Relaxed structures from a DFT study of interstitial H near the interface of amorphous Al2O3 on amorphous InGaZnO4

They can include metastable forms and reference structures, such as a clean host or a free molecule. Learned potentials proposed many of the starting structures, and made any amorphous part.

A periodic cell (Al52Ga20HIn20O158Zn20, charge -1), relaxed in r2SCAN:
271
Lattice="11 0 0 0 11 0 0 0 25.6374" pbc="T T T"
O 0.211 9.882 0.094
O 7.577 9.479 0.195
In 2.675 4.064 0.476
O 5.677 7.229 0.622
Zn 6.898 0.22 0.699
Zn 3.529 0.676 0.685
Ga 8.502 3.394 0.817
Ga 5.652 5.322 1.035
In 9.413 9.063 1.037
O 5.328 3.208 1.142
O 9.174 5.103 1.131
In 3.576 7.642 1.071
O 1.383 7.786 1.126
In 0.027 6.126 1.192
O 3.813 5.527 1.331
O 3.34 9.911 1.598
O 0.595 0.722 1.674
O 2.788 2.263 1.67
Zn 0.507 2.741 1.7
Zn 1.421 9.793 1.796
O 9.604 2.331 1.955
H 7.389 3.53 1.951
O 1.04 4.518 2.218
O 5.87 0.404 2.386
O 8.751 10.578 2.438
Ga 5.982 2.271 2.536
O 9.603 7.502 2.514
O 6.383 5.624 2.832
Ga 10.272 0.477 2.923
Zn 8.439 5.758 2.868
O 4.29 7.777 3.089
Ga 2.933 2.087 3.485
O 0.313 9.756 3.465
In 4.25 9.95 3.504
Zn 8.985 2.885 3.712
O 1.022 6.753 3.719
O 7.243 2.125 3.903
O 4.673 2.738 3.857
Ga 10.693 8.026 3.946
Zn 4.989 4.756 3.966
Ga 1.364 4.919 4.003
In 7.364 10.943 4.134
O 2.931 0.434 4.239
Zn 2.841 7.192 4.229
O 9.346 4.643 4.28
In 6.022 7.373 4.285
O 1.699 3.054 4.414
O 10.216 1.425 4.534
O 5.995 9.435 4.472
O 3.222 5.264 4.59
Zn 1.517 10.232 4.952
O 7.886 6.964 5.058
O 2.909 8.891 5.124
Ga 5.745 2.466 5.492
O 6.168 4.289 5.529
O 8.71 10.086 5.515
Zn 0.194 2.933 5.7
O 10.625 8.148 5.764
O 0.861 4.931 5.925
O 6.567 0.918 5.958
In 8.257 5.066 5.969
O 5.057 6.873 6.134
In 2.812 4.097 6.4
In 9.785 0.537 6.483
O 4.163 2.381 6.579
In 8.654 8.269 6.617
Zn 0.268 6.564 6.716
O 0.838 10.764 6.72
In 3.844 8.324 6.914
Zn 2.77 0.943 7.038
O 9.754 2.629 7.035
O 1.536 2.545 7.204
O 4.15 10.418 7.301
Zn 5.647 5.428 7.362
O 9.399 6.332 7.414
O 1.732 7.695 7.606
In 6.354 10.84 7.674
O 7.428 4.44 7.792
O 7.044 8.843 7.842
Ga 0.812 9.312 7.878
O 8.439 0.431 8.146
O 4.009 4.539 8.066
In 8.091 2.564 8.499
Ga 4.406 2.721 8.552
O 10.118 9.066 8.624
O 6.075 1.895 8.653
In 0.245 3.056 8.798
Zn 8.527 5.522 9.033
O 4.179 8.339 9.033
O 3.324 1.182 9.103
Ga 3.864 10.237 9.204
O 5.935 6.125 9.26
O 1.946 9.779 9.337
O 10.936 1.138 9.567
O 9.435 3.817 9.645
Zn 2.247 7.616 9.572
In 6.285 8.159 9.665
O 5.671 10.406 9.83
O 1.693 3.903 10.009
In 9.351 10.931 9.993
Zn 1.646 0.538 10.095
Ga 9.984 7.905 10.124
O 8.318 7.071 10.233
Ga 4.677 5.285 10.293
O 4.536 3.417 10.386
O 0.487 6.93 10.377
Zn 6.102 1.289 10.556
O 8.056 1.51 10.586
O 3.196 6.408 10.744
Ga 2.878 3.007 11.193
O 9.754 9.368 11.299
In 1.202 5.328 11.594
O 2.185 1.394 11.698
In 9.2 2.843 11.708
O 3.384 9.349 11.814
O 5.896 8.477 11.947
O 5.433 5.92 11.989
Zn 7.523 6.268 11.956
Ga 4.222 7.498 11.958
O 5.209 1.22 12.236
O 10.965 3.668 12.249
Zn 5.009 10.321 12.347
O 8.121 4.523 12.382
O 2.833 4.237 12.535
O 10.119 1.058 12.755
Ga 0.942 1.256 13.034
Ga 9.797 8.932 13.096
O 8.304 7.741 13.207
Ga 2.294 9.113 13.312
Zn 4.362 4.894 13.408
O 0.55 8.272 13.408
O 3.265 7.344 13.495
O 0.583 5.607 13.636
Ga 5.924 2.028 13.684
O 7.778 2.17 13.76
Ga 6.692 8.43 13.756
O 1.536 10.744 13.907
O 5.873 3.835 14.006
Al 0.067 3.983 14.039
Al 7.754 4.048 14.04
O 6.252 10.185 14.048
O 1.004 2.51 14.331
Al 0.653 6.979 14.641
O 9.492 9.924 14.591
In 9.309 1.058 14.773
O 9.444 3.792 14.825
O 7.472 5.574 15.014
O 3.124 9.226 15.093
O 5.741 7.6 15.206
O 4.135 5.689 15.332
Al 3.657 7.501 15.312
O 5.317 1.44 15.373
O 10.214 7.229 15.607
O 1.985 6.771 15.729
Al 1.957 10.429 15.651
Al 6.185 10.918 15.655
O 3.079 3.396 15.833
Al 5.837 5.676 15.812
Al 8.648 6.479 16.035
Al 1.414 2.513 16.079
O 0.674 4.259 16.095
Al 2.463 5.046 16.076
Al 9.835 8.968 16.062
O 7.827 0.29 16.209
O 2.255 0.991 16.31
O 8.19 8.234 16.344
Al 4.599 2.749 16.416
O 0.473 9.659 16.37
O 10.538 1.862 16.456
Al 9.824 3.564 16.653
O 5.753 4.089 16.766
O 5.531 9.739 16.779
Al 6.517 8.21 16.921
O 8.074 2.783 17.219
O 8.92 5.126 17.171
O 3.969 7.655 17.283
O 6.652 6.383 17.352
Al 7.289 4.297 17.615
O 2.728 10.147 17.687
Al 7.892 1.13 17.765
O 2.532 5.211 17.849
Al 4.195 9.303 17.841
O 4.295 1.93 17.933
O 1.538 2.573 18.061
Al 0.987 9.574 18.087
Al 2.634 1.041 18.151
Al 2.746 6.873 18.333
O 10.305 3.494 18.489
O 1.372 7.931 18.546
O 10.18 9.079 18.549
O 6.479 0.516 18.635
Al 10.879 1.778 18.638
Al 1.149 4.306 18.609
O 9.318 0.792 18.743
O 6.762 8.497 18.698
O 0.865 0.203 18.824
O 0.098 5.732 18.846
Al 7.204 6.779 19.132
Al 9.455 5.019 19.233
O 7.477 4.71 19.325
O 8.937 6.809 19.333
Al 10.689 7.415 19.256
Al 5.112 1.486 19.478
O 4.559 9.324 19.617
Al 9.463 10.282 19.652
Al 6.378 9.954 19.792
O 3.345 0.846 19.878
O 3.462 6.744 19.949
O 1.855 4.266 20.322
O 5.947 6.369 20.317
O 0.428 1.912 20.448
O 5.977 2.782 20.454
O 7.983 10.175 20.518
Al 0.949 0.196 20.723
Al 6.154 4.607 20.778
Al 4.856 7.744 20.753
O 2.028 9.75 20.81
O 5.569 0.33 20.877
O 9.794 4.663 20.957
O 0.108 7.443 20.976
Al 3.741 10.414 20.956
Al 2.946 5.475 21.051
O 10.425 10.354 21.08
O 6.212 8.755 21.444
Al 1.284 3.017 21.454
O 4.37 4.553 21.592
Al 1.641 8.175 21.747
Al 6.593 1.64 21.829
Al 0.078 5.765 21.831
O 3.613 8.34 21.968
Al 7.572 9.618 22.148
O 1.854 6.314 22.152
O 8.228 2.33 22.255
O 7.168 4.858 22.295
O 2.694 2.402 22.392
Al 8.853 4.204 22.416
O 0.983 0.436 22.54
O 0.542 4.026 22.661
Al 4.121 3.327 22.842
O 3.865 10.936 22.756
Al 10.572 10.221 22.874
O 6.961 0.098 23.017
O 9.031 9.051 23
O 5.605 2.395 23.136
O 9.777 5.941 23.062
O 0.736 8.825 23.24
Al 2.462 0.851 23.279
O 5.012 6.514 23.457
Al 4.129 7.97 23.601
Al 6.51 5.738 23.708
Al 9.253 7.43 23.773
Al 5.334 10.873 23.763
Al 8.725 1.803 23.898
O 9.959 0.532 24.141
O 9.349 3.533 24.121
O 7.557 7.12 24.211
O 5.352 9.157 24.244
Al 0.096 3.917 24.344
O 3.943 3.473 24.578
O 2.815 8.079 24.738
O 2.161 0.545 24.942
Al 5.665 2.781 25.03
Al 1.019 8.38 24.986
O 6.447 4.587 25.064
O 5.212 0.862 25.244
O 1.025 5.121 25.222
O 10.254 7.599 25.234
Al 6.553 8.235 25.171
O 7.6 1.999 25.341
O 0.496 2.52 25.335
Al 0.427 0.704 25.417

A periodic cell (Al52Ga20HIn20O158Zn20, charge -1), relaxed in r2SCAN:
271
Lattice="11 0 0 0 11 0 0 0 25.6374" pbc="T T T"
O 9.832 4.818 0.201
O 7.61 9.484 0.234
O 0.346 10.024 0.239
Ga 8.262 3.839 0.397
In 2.597 3.948 0.387
Zn 7.029 0.299 0.679
Zn 3.611 0.624 0.661
O 5.779 7.164 0.678
In 3.624 7.493 1.045
In 0.142 6.183 1.147
In 9.467 9.152 1.059
O 5.923 3.273 1.184
Ga 5.747 5.303 1.183
O 1.471 7.834 1.162
O 3.877 5.38 1.299
Zn 10.839 3.078 1.469
O 3.144 2.268 1.634
H 7.899 5.27 1.552
O 3.389 9.906 1.554
O 0.392 1.116 1.719
O 8.957 2.712 1.717
Zn 1.517 9.765 1.836
O 0.916 4.494 2.237
O 5.879 0.344 2.365
O 9.614 7.478 2.488
O 8.794 10.65 2.457
Ga 5.792 2.177 2.594
Ga 10.364 0.412 3.036
O 6.194 5.628 3.063
Zn 8.319 5.907 3.086
O 4.225 7.779 3.073
Ga 2.793 2.063 3.402
O 0.348 9.77 3.451
In 4.255 9.939 3.458
Zn 8.812 2.927 3.593
O 0.999 6.744 3.703
O 7.104 2.151 3.915
O 4.555 2.693 3.912
Ga 10.684 8.01 3.931
Ga 1.285 4.893 4.004
O 2.836 0.381 4.104
Zn 4.864 4.699 4.082
In 7.348 10.954 4.124
Zn 2.8 7.185 4.229
O 9.28 4.623 4.303
In 5.924 7.367 4.345
O 1.652 3.03 4.431
O 10.084 1.495 4.507
O 5.979 9.43 4.471
O 3.117 5.264 4.644
O 7.861 6.929 5.011
Zn 1.545 10.213 5.008
O 2.908 8.869 5.146
Ga 5.682 2.417 5.519
O 8.716 10.079 5.482
O 6.091 4.236 5.633
Zn 0.084 2.95 5.674
O 10.595 8.134 5.739
O 0.767 4.902 5.923
O 6.54 0.879 5.966
In 8.193 5.021 6.007
O 5.016 6.855 6.187
In 2.729 4.036 6.399
In 9.723 0.552 6.49
O 4.094 2.32 6.609
In 8.62 8.259 6.591
Zn 0.221 6.55 6.714
O 0.781 10.75 6.725
O 9.675 2.626 7.047
In 3.791 8.3 6.953
Zn 2.693 0.924 7.111
O 1.443 2.511 7.199
O 4.088 10.397 7.337
Zn 5.581 5.38 7.398
O 9.345 6.33 7.405
O 1.677 7.682 7.617
In 6.3 10.817 7.685
O 7.393 4.436 7.85
O 7.001 8.817 7.82
Ga 0.763 9.302 7.896
O 3.926 4.502 8.063
O 8.389 0.409 8.156
In 8.044 2.55 8.53
Ga 4.359 2.704 8.562
O 10.066 9.045 8.617
O 6.029 1.874 8.661
In 0.204 3.038 8.813
O 3.276 1.164 9.141
Zn 8.519 5.51 9.051
O 4.132 8.323 9.069
Ga 3.821 10.217 9.244
O 5.864 6.108 9.277
O 1.893 9.758 9.357
O 10.895 1.111 9.561
Zn 2.199 7.594 9.588
O 9.412 3.803 9.664
In 6.252 8.136 9.658
O 5.644 10.385 9.834
O 1.666 3.868 10.02
In 9.305 10.915 9.998
Zn 1.592 0.513 10.128
Ga 9.944 7.888 10.12
O 8.273 7.061 10.234
Ga 4.636 5.266 10.337
O 4.509 3.398 10.394
O 0.438 6.899 10.369
Zn 6.064 1.274 10.564
O 8.022 1.502 10.598
O 3.152 6.396 10.771
Ga 2.854 2.975 11.205
O 9.732 9.353 11.293
In 1.181 5.304 11.593
O 2.163 1.364 11.716
In 9.178 2.826 11.731
O 3.367 9.351 11.824
O 5.403 5.909 12.011
Zn 7.494 6.256 11.966
Ga 4.198 7.492 11.97
O 5.876 8.464 11.96
O 5.191 1.207 12.252
O 10.944 3.654 12.261
O 8.097 4.515 12.387
Zn 4.998 10.308 12.374
O 2.824 4.217 12.536
O 10.105 1.044 12.761
Ga 0.925 1.236 13.057
Ga 9.787 8.915 13.088
O 8.29 7.729 13.205
Ga 2.283 9.113 13.329
Zn 4.34 4.872 13.433
O 0.541 8.262 13.401
O 3.251 7.346 13.511
O 0.583 5.595 13.629
Ga 5.918 2.017 13.695
O 7.773 2.162 13.76
Ga 6.682 8.419 13.764
O 1.514 10.729 13.938
O 5.864 3.822 14.021
Al 7.747 4.041 14.05
Al 0.065 3.975 14.053
O 6.251 10.176 14.062
O 1.01 2.504 14.332
Al 0.655 6.966 14.632
O 9.485 9.919 14.575
In 9.306 1.057 14.785
O 9.437 3.787 14.828
O 7.465 5.563 15.024
O 3.113 9.22 15.11
O 5.741 7.589 15.218
O 4.131 5.679 15.342
Al 3.649 7.493 15.326
O 5.322 1.43 15.386
O 10.208 7.219 15.584
O 1.976 6.76 15.734
Al 1.943 10.414 15.683
Al 6.193 10.91 15.672
O 3.077 3.386 15.844
Al 5.832 5.662 15.826
Al 8.649 6.467 16.036
Al 9.83 8.956 16.029
Al 1.404 2.505 16.087
O 0.669 4.255 16.077
Al 2.451 5.035 16.086
O 7.839 0.28 16.223
O 2.237 0.983 16.326
O 8.196 8.226 16.348
O 10.537 1.864 16.445
Al 4.596 2.737 16.427
O 0.448 9.65 16.402
Al 9.83 3.559 16.662
O 5.754 4.076 16.785
O 5.533 9.729 16.789
Al 6.521 8.198 16.926
O 8.085 2.776 17.218
O 8.935 5.124 17.176
O 3.968 7.646 17.281
O 6.665 6.367 17.359
Al 7.303 4.289 17.621
O 2.716 10.133 17.691
Al 7.913 1.126 17.78
Al 4.189 9.294 17.843
O 4.28 1.895 17.93
O 2.533 5.204 17.855
O 1.537 2.578 18.075
Al 0.975 9.568 18.122
Al 2.62 1.028 18.165
Al 2.753 6.865 18.344
O 10.31 3.499 18.511
O 6.494 0.504 18.639
O 1.386 7.925 18.569
O 10.213 9.086 18.639
Al 10.899 1.799 18.702
Al 1.179 4.303 18.664
O 6.783 8.481 18.695
O 9.34 0.813 18.77
O 0.881 0.216 18.853
O 0.126 5.731 18.892
Al 7.229 6.771 19.137
O 7.506 4.682 19.332
Al 9.481 5.028 19.251
O 8.958 6.804 19.348
Al 10.714 7.417 19.314
Al 5.096 1.456 19.465
O 4.575 9.303 19.61
Al 9.501 10.314 19.698
Al 6.406 9.928 19.787
O 3.335 0.82 19.898
O 3.502 6.733 19.939
O 5.967 6.345 20.305
O 5.948 2.754 20.421
O 1.906 4.263 20.351
O 0.477 1.953 20.493
O 8.006 10.172 20.521
Al 1.014 0.225 20.748
Al 4.89 7.736 20.727
Al 6.139 4.579 20.752
O 2.051 9.735 20.839
O 5.554 0.28 20.86
O 9.808 4.694 20.997
O 0.128 7.446 21.032
Al 3.767 10.38 20.989
Al 2.99 5.481 21.065
O 10.464 10.42 21.119
O 6.271 8.714 21.419
Al 1.328 3.05 21.544
O 4.413 4.567 21.621
Al 6.555 1.552 21.781
Al 1.67 8.184 21.787
Al 0.158 5.762 21.907
O 3.699 8.349 21.979
O 8.231 2.134 22.061
Al 7.62 9.58 22.146
Al 8.781 3.896 22.179
O 7.216 4.791 22.226
O 1.946 6.371 22.153
O 2.767 2.44 22.45
O 1.06 0.471 22.551
O 0.649 4.123 22.71
O 3.902 10.924 22.8
Al 4.197 3.353 22.897
Al 10.641 10.269 22.902
O 6.966 0.038 23
O 9.098 9.074 23.007
O 5.66 2.375 23.093
Al 2.523 0.89 23.312
O 10.099 6.024 23.287
O 0.802 8.887 23.294
O 5.13 6.474 23.522
Al 4.204 7.918 23.607
Al 6.665 5.728 23.658
Al 8.759 1.739 23.79
O 9.36 3.432 23.795
Al 9.385 7.488 23.825
Al 5.377 10.811 23.795
O 10.029 0.539 24.169
O 7.672 7.123 24.211
O 5.419 9.1 24.273
Al 10.919 4.309 24.383
O 4.139 3.467 24.655
O 2.894 8.09 24.75
O 2.189 0.67 24.981
Al 5.812 2.698 24.985
O 6.727 4.546 25.006
Al 1.113 8.475 25.034
O 7.593 1.979 25.147
O 5.277 0.842 25.247
O 1.276 5.309 25.176
Al 6.629 8.194 25.207
O 0.56 2.732 25.278
O 10.326 7.764 25.311
Al 0.472 0.898 25.477

A periodic cell (Al52Ga20HIn20O158Zn20, net moment 1 μB), relaxed in r2SCAN:
271
Lattice="11 0 0 0 11 0 0 0 25.6374" pbc="T T T"
O 7.594 9.473 0.181
O 0.275 9.923 0.205
Ga 8.35 3.738 0.307
In 2.558 3.922 0.475
Zn 6.982 0.238 0.698
Zn 3.563 0.52 0.684
O 5.82 7.292 0.754
Ga 5.677 5.104 1.101
O 8.978 5.319 1.095
In 3.455 7.502 1.099
O 1.338 7.736 1.122
In 9.424 9.07 1.053
O 5.797 3.149 1.167
O 3.861 5.42 1.189
In 10.944 6.125 1.161
O 3.079 2.192 1.632
O 9.111 2.644 1.596
O 3.338 9.77 1.575
O 0.414 0.941 1.728
Zn 0.015 2.871 1.663
H 5.983 7.566 1.668
Zn 1.453 9.71 1.832
O 0.971 4.462 2.148
O 5.798 0.239 2.313
O 8.788 10.591 2.433
O 9.649 7.521 2.534
Ga 5.794 2.056 2.594
O 6.395 5.522 2.815
Zn 8.458 5.8 2.981
O 4.383 7.668 3.036
Ga 10.362 0.285 3.09
Ga 2.842 2.014 3.436
Zn 8.864 2.858 3.511
O 0.399 9.715 3.488
In 4.29 9.864 3.477
O 1.108 6.714 3.658
O 7.188 2.031 3.786
O 4.602 2.656 3.894
Zn 5.044 4.671 4.023
Ga 1.36 4.867 3.955
Ga 10.767 7.953 3.961
O 2.894 0.329 4.104
O 9.379 4.532 4.246
In 7.41 10.893 4.158
O 1.617 2.996 4.337
Zn 2.935 7.092 4.268
In 6.043 7.307 4.433
O 6.049 9.365 4.438
O 10.105 1.455 4.477
O 3.237 5.163 4.533
O 7.952 6.844 5.028
Zn 1.617 10.157 5.035
O 3.003 8.812 5.097
Ga 5.685 2.392 5.538
O 6.211 4.181 5.539
O 8.798 10.049 5.498
Zn 0.116 2.966 5.654
O 10.681 8.095 5.758
O 6.551 0.853 5.926
O 0.871 4.921 5.869
In 8.338 4.931 6
O 5.008 6.785 6.177
In 2.79 4.058 6.393
In 9.782 0.559 6.505
O 4.105 2.318 6.589
In 8.706 8.225 6.628
O 0.85 10.744 6.725
Zn 0.312 6.526 6.758
O 9.672 2.674 6.989
In 3.843 8.289 6.971
Zn 2.696 0.925 7.119
O 1.464 2.542 7.173
O 4.119 10.388 7.327
Zn 5.662 5.38 7.423
O 9.44 6.276 7.41
O 1.748 7.685 7.623
In 6.339 10.808 7.679
O 7.421 4.448 7.825
O 7.026 8.793 7.788
Ga 0.807 9.298 7.909
O 3.994 4.5 8.041
O 8.418 0.422 8.143
In 8.067 2.558 8.521
O 6.052 1.876 8.63
Ga 4.386 2.707 8.564
O 10.1 9.028 8.604
In 0.235 3.065 8.805
Zn 8.549 5.519 9.05
O 3.298 1.174 9.123
O 4.181 8.324 9.081
Ga 3.855 10.22 9.241
O 5.921 6.11 9.3
O 1.932 9.763 9.367
O 10.917 1.113 9.5
Zn 2.247 7.603 9.606
O 9.432 3.807 9.656
In 6.304 8.148 9.662
O 5.678 10.398 9.828
O 1.696 3.891 10.016
In 9.325 10.933 10.005
Zn 1.608 0.527 10.108
Ga 9.988 7.901 10.137
O 8.318 7.07 10.239
O 4.542 3.407 10.394
Ga 4.691 5.275 10.36
O 0.489 6.921 10.389
Zn 6.087 1.283 10.551
O 8.038 1.525 10.588
O 3.196 6.394 10.781
Ga 2.881 2.993 11.196
O 9.77 9.371 11.303
In 1.216 5.321 11.604
O 2.167 1.389 11.695
In 9.183 2.857 11.719
O 3.394 9.357 11.814
O 5.435 5.922 12.037
Zn 7.528 6.28 11.969
Ga 4.229 7.505 11.974
O 5.903 8.478 11.97
O 5.207 1.222 12.241
O 10.953 3.682 12.258
O 8.114 4.536 12.403
Zn 5.023 10.322 12.362
O 2.839 4.214 12.546
O 10.107 1.065 12.747
Ga 0.927 1.269 13.029
Ga 9.804 8.94 13.102
O 8.315 7.743 13.228
Ga 2.296 9.123 13.305
Zn 4.353 4.885 13.431
O 0.556 8.279 13.415
O 3.259 7.363 13.508
Ga 5.929 2.033 13.683
O 0.619 5.607 13.658
O 7.783 2.183 13.77
Ga 6.701 8.437 13.765
O 1.53 10.753 13.892
O 5.871 3.836 14.035
Al 0.061 3.995 14.041
Al 7.751 4.057 14.06
O 6.268 10.193 14.061
O 0.978 2.51 14.341
Al 0.668 6.992 14.647
O 9.497 9.935 14.601
In 9.315 1.067 14.773
O 9.445 3.814 14.843
O 7.475 5.577 15.046
O 3.131 9.249 15.1
O 5.747 7.61 15.225
O 4.131 5.705 15.341
Al 3.657 7.521 15.317
O 5.323 1.448 15.375
O 10.227 7.242 15.614
Al 1.952 10.451 15.621
Al 6.197 10.932 15.66
O 3.078 3.407 15.825
Al 5.831 5.693 15.821
O 1.988 6.793 15.758
Al 8.665 6.493 16.035
Al 1.415 2.526 16.079
O 0.676 4.27 16.113
Al 2.462 5.058 16.077
Al 9.843 8.979 16.07
O 7.837 0.316 16.219
O 2.253 1 16.305
Al 4.606 2.768 16.398
O 8.198 8.24 16.364
O 0.488 9.672 16.363
O 10.539 1.875 16.481
Al 9.835 3.584 16.661
O 5.747 4.108 16.779
O 5.549 9.759 16.797
Al 6.521 8.217 16.926
O 8.081 2.825 17.238
O 8.941 5.158 17.201
O 3.976 7.676 17.291
O 6.646 6.389 17.376
Al 7.284 4.34 17.618
O 2.747 10.178 17.718
Al 7.908 1.167 17.763
Al 4.204 9.321 17.84
O 4.301 1.946 17.919
O 2.54 5.216 17.852
Al 2.645 1.063 18.134
O 1.551 2.581 18.062
Al 1.004 9.591 18.069
Al 2.743 6.884 18.318
O 10.329 3.521 18.498
O 10.191 9.099 18.534
O 6.493 0.557 18.642
Al 10.892 1.795 18.626
Al 1.166 4.311 18.62
O 1.385 7.958 18.565
O 6.745 8.507 18.713
O 0.869 0.205 18.831
O 9.326 0.825 18.753
O 0.134 5.755 18.898
Al 7.213 6.795 19.143
Al 9.468 5.054 19.199
O 7.469 4.751 19.336
O 8.951 6.843 19.33
Al 10.702 7.448 19.264
Al 5.122 1.539 19.457
O 4.562 9.364 19.634
Al 9.494 10.309 19.637
Al 6.391 9.989 19.77
O 3.339 0.917 19.886
O 3.475 6.747 19.93
O 1.905 4.244 20.334
O 0.453 1.919 20.442
O 5.967 6.408 20.367
O 5.97 2.831 20.459
O 8.003 10.182 20.49
Al 0.984 0.203 20.71
Al 4.852 7.783 20.725
Al 6.17 4.646 20.788
O 5.578 0.374 20.869
O 9.768 4.712 20.931
O 2.094 9.76 20.86
Al 3.769 10.508 20.928
Al 2.959 5.489 21.049
O 0.107 7.488 20.997
O 10.455 10.368 21.072
Al 1.312 3.003 21.461
O 6.202 8.797 21.468
O 4.396 4.635 21.695
Al 6.605 1.674 21.798
Al 0.06 5.782 21.788
Al 1.668 8.17 21.765
O 3.628 8.177 22.022
O 1.821 6.278 22.143
Al 7.606 9.63 22.113
O 8.265 2.355 22.234
O 7.186 4.859 22.324
Al 8.883 4.199 22.383
O 1.01 0.471 22.527
O 2.706 2.458 22.49
O 0.441 3.971 22.622
O 3.874 10.931 22.743
Al 4.151 3.37 22.915
Al 10.616 10.249 22.86
O 7.011 0.116 22.994
O 9.064 9.081 22.975
O 5.611 2.378 23.12
O 9.799 5.933 23.076
Al 2.478 0.856 23.301
O 0.765 8.856 23.262
Al 6.608 5.741 23.75
Al 9.313 7.466 23.735
Al 4.138 7.931 23.66
Al 5.363 10.856 23.714
Al 8.695 1.713 23.851
O 5.097 6.522 23.876
O 10.002 0.54 24.163
O 9.318 3.54 24.193
O 7.622 7.149 24.181
O 5.356 9.155 24.235
Al 0.107 3.94 24.317
O 4.076 3.468 24.681
O 2.815 8.065 24.776
O 2.16 0.543 24.963
Al 5.708 2.589 25.015
Al 1.023 8.408 25.004
O 6.714 4.602 25.143
Al 6.593 8.253 25.091
O 5.199 0.793 25.218
O 7.507 1.947 25.174
O 1.002 5.159 25.193
O 10.269 7.662 25.212
O 0.593 2.584 25.337
Al 0.445 0.751 25.488
